Orthorhombic Sc2Ni5RhB4 from first principles

Sc2Ni5RhB4 was derived from ScRh3B2 (P6/mmm; itself a constructed crystal) by replacing 83.3% of the Rh by Ni in an ordered pattern.

Method
r2SCAN: meta-GGA DFT (our DFT code), gave the structure
HSE06: hybrid DFT (our DFT code), relaxed for itself
PBEsol: plane-wave DFT (our DFT code), relaxed for itself
PET-OMat-S: machine-learned potential, relaxed for itself

Computing times, on virtual CPUs of a shared AMD EPYC server
Method | k-points | One run
r2SCAN (our DFT code) | 7×7×5 | 55 s on 1 CPU
PBEsol (our DFT code) | 7×7×5 | 37 s on 1 CPU
r2SCAN-L (VASP) | 7×7×5 | not given
r2SCAN (our DFT code, second run) | 7×7×5 | 1.9 min on 1 CPU
HSE06 (our DFT code) | 7×7×5 | 78 s on 6 CPUs
PET-OMat-S | n/a | under 1 s on 1 CPU
One run is the wall time to compute the 12-atom cell from scratch, at fixed geometry with those k-points, plus any analysis of its bands, orbitals and charges, which differs between methods.

A machine-learned potential finds that this structure, once disturbed, distorts and gains at least 50 meV per atom. The properties listed below are for a state with no moment on Ni. HSE06 tends to make a metal's bands too wide and its moments too large, so a GGA is often nearer to measurement. The density of states is a broadened average over interpolated bands, and can be 20% or more from the value at the Fermi level itself.

Structure
data_Sc2Ni5RhB4
_symmetry_space_group_name_H-M 'Cmmm'
_symmetry_Int_Tables_number 65
_cell_length_a 4.825
_cell_length_b 8.642
_cell_length_c 6.163
_cell_angle_alpha 90
_cell_angle_beta 90
_cell_angle_gamma 90
loop_
_atom_site_label
_atom_site_fract_x
_atom_site_fract_y
_atom_site_fract_z
B1 0 0.3276 0.255
Sc1 0 0 0.2504
Ni1 0.25 0.25 0.5
Ni2 0.25 0.25 0
Ni3 0 0.5 0.5
Rh1 0 0.5 0

Properties
Property | r2SCAN | HSE06 | PBEsol | PET-OMat-S
Formation energy (eV/atom) | −0.550 | −0.543 | −0.570 | −0.519
Volume per atom (Å³) | 10.71 | 10.66 | 10.58 | 10.85
Bulk modulus (GPa) | n/a | 221 | 224 | 211
Density of states within 0.4 eV of E_F (states/eV per atom) | 0.48 | 0.34 | 0.53 | n/a
Shear modulus (GPa) | n/a | 120 | 123 | 112
Debye temperature from elasticity (K) | n/a | 629 | 637 | 609

It has no band gap in r2SCAN, and the states at the Fermi level are mainly Ni d and Sc d. It has none in HSE06 either.

Stability
At 0 K, r2SCAN finds it unstable, with imaginary vibration at the zone centre (down to 191i cm⁻¹).